Relaxed structures: Cmcm TiSi2(010) on Pm-3m CsPbCl3(100)

5 cells of TiSi2(010) on 2 of CsPbCl3(100), with [10-2] along [011]; the film is strained by +1.0% and −0.2% in the plane and −0.1% along its normal. The learned potential PET-MAD placed the film on the substrate, for up to three pairs of terminations. DFT then relaxed up to 6 Å on each side of the interface, with the rest of the substrate held and the rest of the film rigid, and the same atoms of each slab alone.

The interface (24 Cl, 8 Cs, 8 Pb, 40 Si and 20 Ti atoms), relaxed in r2SCAN+rVV10:
100
Lattice="5.6251 5.6251 0 -5.6251 5.6251 0 0 0 48" pbc="T T F"
Cl 2.775 2.801 7.259
Cl 2.775 8.427 7.259
Cs -0.008 5.624 7.804
Cs 5.617 5.624 7.804
Pb 2.801 2.815 10.03
Pb 2.801 8.44 10.03
Cl -0.008 2.798 10.168
Cl -2.832 5.627 10.164
Cl 2.793 5.627 10.164
Cl -0.008 8.424 10.168
Cs 0 0 12.955
Cl -2.813 2.813 12.955
Cl 2.813 2.813 12.955
Cs 0 5.625 12.955
Pb -2.813 2.813 15.768
Cl 0 2.813 15.768
Pb 2.813 2.813 15.768
Cl -2.813 5.625 15.768
Cl 2.813 5.625 15.768
Cl 0 8.438 15.768
Cs 0 0 18.58
Cl -2.813 2.813 18.58
Cl 2.813 2.813 18.58
Cs 0 5.625 18.58
Pb -2.813 2.813 21.393
Cl 0 2.813 21.393
Pb 2.813 2.813 21.393
Cl -2.813 5.625 21.393
Cl 2.813 5.625 21.393
Cl 0 8.438 21.393
Cs -0.074 0.211 23.792
Cs 0.084 5.366 23.945
Cl 2.505 2.69 24.196
Cl -2.487 2.893 24.191
Cl 2.781 5.629 26.931
Cl -4.91 5.307 27.047
Pb 1.845 8.361 26.987
Pb -1.844 8.492 27.007
Cl -1.076 5.711 27.253
Cl 0.184 2.849 27.38
Ti -1.554 3.608 29.229
Ti 2.818 5.786 29.339
Ti 1.599 2.421 29.384
Ti -0.546 6.899 29.404
Ti 0.534 10.296 29.369
Si 1.735 8.057 29.811
Si -1.715 9.155 29.823
Si -0.612 1.264 29.906
Si -2.849 5.807 29.874
Si 0.629 4.714 29.971
Si -0.009 2.981 31.432
Si -3.369 4.093 31.43
Si -2.253 7.506 31.439
Si 4.482 5.209 31.466
Si 1.155 6.406 31.484
Ti 2.246 4.119 32.107
Ti -1.117 5.238 32.078
Ti -4.504 6.356 32.079
Ti 3.384 7.496 32.099
Ti 0.005 8.614 32.1
Si -0.567 1.298 34.076
Si 1.69 2.422 34.061
Si -1.688 3.556 34.062
Si 0.564 4.676 34.08
Si -2.81 5.801 34.069
Si 2.814 5.798 34.072
Si -0.559 6.927 34.066
Si 1.689 8.051 34.081
Si -1.681 9.176 34.079
Si 0.565 10.302 34.064
Ti 0.001 2.989 36.052
Ti -3.374 4.114 36.052
Ti 4.502 5.239 36.052
Ti 1.127 6.364 36.052
Ti -2.249 7.489 36.052
Si 2.251 4.114 36.663
Si -1.124 5.239 36.663
Si -4.499 6.364 36.663
Si 3.376 7.489 36.663
Si 0.001 8.614 36.663
Si 1.688 2.427 38.287
Si -1.687 3.552 38.287
Si 2.813 5.802 38.287
Si -0.562 6.927 38.287
Si 0.563 10.302 38.287
Ti -0.561 1.301 38.762
Ti 0.564 4.676 38.762
Ti -2.811 5.801 38.762
Ti 1.689 8.051 38.762
Ti -1.686 9.176 38.762
Si 0.006 2.991 40.775
Si -3.369 4.116 40.775
Si 2.251 4.114 40.787
Si -1.124 5.239 40.787
Si 4.506 5.241 40.775
Si -4.499 6.365 40.787
Si 1.131 6.366 40.775
Si -2.244 7.491 40.775
Si 3.376 7.489 40.787
Si 0.001 8.615 40.787

The strained slab of Cmcm TiSi2(010) alone (40 Si and 20 Ti atoms), relaxed in r2SCAN+rVV10:
60
Lattice="5.6251 5.6251 0 -5.6251 5.6251 0 0 0 25.6" pbc="T T F"
Ti 1.688 2.414 7.127
Ti -1.687 3.539 7.127
Ti 2.813 5.789 7.127
Ti -0.562 6.914 7.127
Ti 0.563 10.29 7.127
Si -0.562 1.289 7.289
Si 0.563 4.664 7.289
Si -2.812 5.789 7.289
Si 1.688 8.039 7.289
Si -1.687 9.164 7.289
Si 0 2.977 9.026
Si -3.375 4.102 9.026
Si 4.5 5.227 9.026
Si 1.125 6.352 9.026
Si -2.25 7.477 9.026
Ti 2.251 4.102 9.716
Ti -1.125 5.227 9.716
Ti -4.5 6.352 9.716
Ti 3.376 7.477 9.716
Ti 0.001 8.602 9.716
Si -0.562 1.29 11.686
Si 1.688 2.414 11.682
Si -1.687 3.539 11.682
Si 0.563 4.665 11.686
Si -2.812 5.79 11.686
Si 2.813 5.789 11.682
Si -0.562 6.914 11.682
Si 1.688 8.04 11.686
Si -1.687 9.165 11.686
Si 0.563 10.29 11.682
Ti 0.001 2.977 13.675
Ti -3.374 4.102 13.675
Ti 4.501 5.227 13.675
Ti 1.126 6.352 13.675
Ti -2.249 7.477 13.675
Si 2.251 4.102 14.286
Si -1.125 5.227 14.286
Si -4.5 6.352 14.286
Si 3.376 7.477 14.286
Si 0.001 8.602 14.286
Si 1.687 2.415 15.91
Si -1.688 3.54 15.91
Si 2.812 5.79 15.91
Si -0.563 6.915 15.91
Si 0.562 10.29 15.91
Ti -0.562 1.29 16.385
Ti 0.563 4.665 16.385
Ti -2.812 5.79 16.385
Ti 1.688 8.04 16.385
Ti -1.687 9.165 16.385
Si 0.005 2.979 18.398
Si -3.37 4.105 18.398
Si 2.25 4.103 18.41
Si -1.125 5.228 18.41
Si 4.505 5.23 18.398
Si -4.5 6.353 18.41
Si 1.13 6.355 18.398
Si -2.245 7.48 18.398
Si 3.375 7.478 18.41
Si 0 8.603 18.41

The interface (24 Cl, 8 Cs, 8 Pb, 40 Si and 20 Ti atoms), relaxed in r2SCAN+rVV10:
100
Lattice="5.6251 5.6251 0 -5.6251 5.6251 0 0 0 48" pbc="T T F"
Cl 2.775 2.801 6.882
Cl 2.775 8.427 6.882
Cs -0.008 5.624 7.427
Cs 5.617 5.624 7.427
Pb 2.801 2.815 9.652
Pb 2.801 8.44 9.652
Cl -0.008 2.798 9.791
Cl -2.832 5.627 9.786
Cl 2.793 5.627 9.786
Cl -0.008 8.424 9.791
Cs 0 0 12.578
Cl -2.813 2.813 12.578
Cl 2.813 2.813 12.578
Cs 0 5.625 12.578
Pb -2.813 2.813 15.39
Cl 0 2.813 15.39
Pb 2.813 2.813 15.39
Cl -2.813 5.625 15.39
Cl 2.813 5.625 15.39
Cl 0 8.438 15.39
Cs 0 0 18.203
Cl -2.813 2.813 18.203
Cl 2.813 2.813 18.203
Cs 0 5.625 18.203
Pb -2.813 2.813 21.016
Cl 0 2.813 21.016
Pb 2.813 2.813 21.016
Cl -2.813 5.625 21.016
Cl 2.813 5.625 21.016
Cl 0 8.438 21.016
Cs -0.13 5.677 23.533
Cs 5.532 5.653 23.535
Cl -2.428 2.995 23.837
Cl -3.092 8.046 23.804
Cl 2.49 5.49 25.792
Cl -0.026 8.598 25.837
Pb 2.638 8.141 26.573
Cl 0.039 1.63 26.718
Cl -2.055 5.525 26.719
Pb -2.728 8.454 26.711
Si 0.229 1.421 29.032
Si -2.057 5.907 29.054
Si 1.317 4.768 29.428
Si 2.458 8.164 29.503
Si -0.913 9.295 29.45
Ti 2.474 2.542 29.88
Ti -0.923 3.661 29.902
Ti -4.301 4.785 29.901
Ti 3.582 5.913 29.892
Ti 0.211 7.033 29.901
Si -1.475 1.976 31.845
Si 0.766 3.099 31.846
Si 3.022 4.217 31.845
Si -0.361 5.347 31.841
Si 5.273 5.349 31.846
Si -3.736 6.472 31.83
Si -1.485 7.594 31.844
Si -2.613 4.225 31.851
Si 1.897 6.466 31.856
Si 0.768 8.721 31.85
Ti 1.328 4.783 33.849
Ti 2.459 8.158 33.849
Ti -0.921 9.282 33.849
Ti 0.207 1.408 33.857
Ti -2.053 5.91 33.858
Si 2.454 2.533 34.417
Si -0.921 3.658 34.417
Si -4.296 4.783 34.417
Si 3.579 5.908 34.417
Si 0.204 7.033 34.417
Si -1.482 1.97 35.998
Si 3.018 4.22 35.998
Si -0.357 5.345 35.998
Si -3.732 6.47 35.998
Si 0.768 8.72 35.998
Ti 0.77 3.095 36.561
Ti -2.605 4.22 36.561
Ti 5.271 5.345 36.561
Ti 1.895 6.47 36.561
Ti -1.48 7.595 36.561
Si 0.207 1.411 38.561
Si 2.46 2.539 38.573
Si -0.915 3.664 38.573
Si -4.29 4.79 38.573
Si 1.332 4.786 38.561
Si -2.043 5.911 38.561
Si 3.585 5.915 38.573
Si 0.21 7.04 38.573
Si 2.457 8.161 38.561
Si -0.918 9.286 38.561
Ti -1.484 1.975 40.529
Ti 3.016 4.225 40.529
Ti -0.359 5.35 40.529
Ti -3.734 6.475 40.529
Ti 0.766 8.725 40.529
Si 0.766 3.098 41.103
Si -2.609 4.223 41.103
Si 5.266 5.348 41.103
Si 1.891 6.473 41.103
Si -1.484 7.598 41.103

The strained slab of Cmcm TiSi2(010) alone (40 Si and 20 Ti atoms), relaxed in r2SCAN+rVV10:
60
Lattice="5.6251 5.6251 0 -5.6251 5.6251 0 0 0 25.6" pbc="T T F"
Si 0.173 1.393 7.017
Si 1.298 4.768 7.017
Si -2.077 5.893 7.016
Si 2.423 8.143 7.017
Si -0.952 9.268 7.017
Ti 2.423 2.518 7.484
Ti -0.952 3.643 7.484
Ti -4.327 4.768 7.484
Ti 3.548 5.893 7.484
Ti 0.173 7.018 7.484
Si -1.515 1.955 9.446
Si 2.985 4.205 9.446
Si -0.39 5.33 9.446
Si 5.235 5.33 9.45
Si -3.765 6.455 9.446
Si 0.735 8.706 9.445
Si 0.735 3.08 9.45
Si -2.64 4.205 9.45
Si 1.86 6.455 9.45
Si -1.515 7.58 9.45
Ti 0.172 1.393 11.439
Ti 1.297 4.768 11.439
Ti -2.078 5.893 11.439
Ti 2.422 8.143 11.439
Ti -0.953 9.268 11.439
Si 2.422 2.518 12.017
Si -0.953 3.643 12.017
Si -4.328 4.768 12.017
Si 3.547 5.893 12.017
Si 0.172 7.018 12.017
Si -1.514 1.955 13.598
Si 2.986 4.205 13.598
Si -0.389 5.33 13.598
Si -3.764 6.455 13.598
Si 0.736 8.705 13.598
Ti 0.739 3.08 14.161
Ti -2.637 4.205 14.161
Ti 5.239 5.33 14.161
Ti 1.864 6.455 14.161
Ti -1.511 7.58 14.161
Si 0.175 1.396 16.161
Si 2.428 2.524 16.173
Si -0.947 3.649 16.173
Si -4.322 4.774 16.173
Si 1.3 4.771 16.161
Si -2.075 5.896 16.161
Si 3.554 5.899 16.173
Si 0.178 7.024 16.173
Si 2.425 8.146 16.161
Si -0.95 9.271 16.161
Ti -1.516 1.96 18.128
Ti 2.984 4.21 18.128
Ti -0.391 5.335 18.128
Ti -3.766 6.46 18.128
Ti 0.734 8.71 18.128
Si 0.734 3.083 18.703
Si -2.641 4.208 18.703
Si 5.234 5.333 18.703
Si 1.859 6.458 18.703
Si -1.516 7.583 18.703

The interface (24 Cl, 8 Cs, 8 Pb, 40 Si and 20 Ti atoms), relaxed in r2SCAN+rVV10:
100
Lattice="5.6251 5.6251 0 -5.6251 5.6251 0 0 0 48" pbc="T T F"
Pb 2.801 2.806 7.248
Pb 2.801 8.431 7.248
Cl -0.003 2.8 7.641
Cl -2.82 5.62 7.641
Cl 2.805 5.62 7.641
Cl -0.003 8.426 7.641
Cl -2.815 8.428 9.923
Cl 2.81 8.428 9.923
Cs -0.002 5.618 9.97
Cs -0.002 11.243 9.97
Pb -2.813 2.813 12.794
Cl 0 2.813 12.794
Pb 2.813 2.813 12.794
Cl -2.813 5.625 12.794
Cl 2.813 5.625 12.794
Cl 0 8.438 12.794
Cs 0 0 15.606
Cl -2.813 2.813 15.606
Cl 2.813 2.813 15.606
Cs 0 5.625 15.606
Pb -2.813 2.813 18.419
Cl 0 2.813 18.419
Pb 2.813 2.813 18.419
Cl -2.813 5.625 18.419
Cl 2.813 5.625 18.419
Cl 0 8.438 18.419
Cs 0 0 21.232
Cl -2.813 2.813 21.232
Cl 2.813 2.813 21.232
Cs 0 5.625 21.232
Cl -0.008 8.451 23.533
Cl 2.803 5.644 23.738
Cl -2.835 5.643 23.831
Cl -0.009 2.857 23.949
Pb 2.849 2.862 24.036
Pb 2.754 8.435 24.036
Cs -5.562 5.62 26.141
Cs -0.103 5.713 26.152
Cl 1.941 8.264 26.806
Cl -2.022 8.732 26.81
Ti 1.68 7.966 29.329
Ti -1.758 9.071 29.33
Ti -0.586 1.2 29.583
Ti 0.507 4.587 29.586
Ti -2.853 5.707 29.611
Si 2.774 5.706 29.646
Si 1.639 2.329 29.741
Si -1.719 3.459 29.735
Si -0.589 6.841 29.747
Si 0.51 10.196 29.738
Si 2.227 4.027 31.41
Si 3.32 7.388 31.408
Si -0.039 8.521 31.395
Si -1.175 5.145 31.467
Si -4.531 6.267 31.466
Ti -0.039 2.894 32.112
Ti -3.428 4.002 32.114
Ti 4.463 5.133 32.097
Ti 1.083 6.282 32.096
Ti -2.276 7.411 32.114
Si -0.605 1.21 34.075
Si 1.652 2.335 34.079
Si -1.731 3.453 34.079
Si 0.527 4.579 34.076
Si -2.852 5.707 34.083
Si 2.773 5.707 34.074
Si -0.604 6.832 34.081
Si 1.643 7.955 34.07
Si -1.721 9.084 34.07
Si 0.524 10.207 34.081
Ti 2.211 4.018 36.069
Ti -1.164 5.143 36.069
Ti -4.539 6.269 36.069
Ti 3.336 7.394 36.069
Ti -0.039 8.518 36.069
Si -0.04 2.893 36.679
Si -3.415 4.018 36.679
Si 4.461 5.143 36.679
Si 1.086 6.268 36.679
Si -2.289 7.394 36.679
Si -0.603 1.206 38.303
Si 0.522 4.581 38.303
Si -2.853 5.706 38.303
Si 1.647 7.956 38.303
Si -1.728 9.082 38.303
Ti 1.648 2.331 38.778
Ti -1.727 3.456 38.778
Ti 2.773 5.706 38.778
Ti -0.602 6.831 38.778
Ti 0.523 10.206 38.778
Si -0.04 2.894 40.803
Si -3.415 4.019 40.803
Si 2.215 4.021 40.792
Si -1.16 5.146 40.792
Si 4.46 5.144 40.803
Si -4.535 6.271 40.792
Si 1.085 6.269 40.803
Si -2.29 7.394 40.803
Si 3.34 7.396 40.792
Si -0.035 8.521 40.792
